Relaxed surfaces of In4GeS3 (I4/mmm)

Miller indices refer to the conventional cell with roughly a = 5.7 Å, c = 11.3 Å. A slab's termination, or an adsorbate's site, needn't be the most stable one. Unless it was free, the lattice is the bulk crystal's, which may come from another functional.

A (001) slab (2 Ge, 8 In and 6 S atoms), relaxed in RPBE with the first 8 atoms held:
16
Lattice="5.7564 0 0 0 5.7564 0 0 0 22.9412" pbc="T T F"
Ge 0 0 5.952
In 2.878 0 6.008
In 0 2.878 6.008
S 2.878 2.878 6.201
In 0 0 8.767
S 2.878 0 8.782
S 0 2.878 8.782
In 2.878 2.878 8.797
S 0 0 11.568
Ge 2.878 2.878 11.552
In 2.878 0 11.804
In 0 2.878 11.804
In 2.878 2.878 14.413
In 0 0 14.509
S 2.878 0 14.65
S 0 2.878 14.65

A (001) slab with N added as an adsorbate (2 Ge, 8 In, 1 N and 6 S atoms), relaxed in RPBE with the first 8 atoms held:
17
Lattice="5.7564 0 0 0 5.7564 0 0 0 22.9412" pbc="T T F"
S 2.878 0 5.79
S 0 2.878 5.79
In 0 0 5.946
In 2.878 2.878 5.988
S 0 0 8.797
In 2.878 0 8.797
In 0 2.878 8.797
Ge 2.878 2.878 8.797
In 2.835 2.922 11.552
S 3.023 0.075 11.735
S 5.681 2.734 11.735
In 0.013 5.743 11.728
S 2.658 3.098 14.119
In 2.864 0.481 14.457
In 5.275 2.892 14.457
Ge 0.328 5.428 14.514
N 4.857 0.899 15.159

A (001) slab (2 Ge, 8 In and 6 S atoms), relaxed in RPBE with the first 8 atoms held:
16
Lattice="5.7564 0 0 0 5.7564 0 0 0 22.9412" pbc="T T F"
S 2.878 0 5.79
S 0 2.878 5.79
In 0 0 5.946
In 2.878 2.878 5.988
S 0 0 8.797
In 2.878 0 8.797
In 0 2.878 8.797
Ge 2.878 2.878 8.797
In 2.862 2.894 11.6
S 0.009 2.87 11.664
S 2.887 5.747 11.664
In 5.737 0.02 11.764
S 2.879 2.878 14.187
In 0.003 2.873 14.453
In 2.884 5.753 14.453
Ge 0.004 5.753 14.565
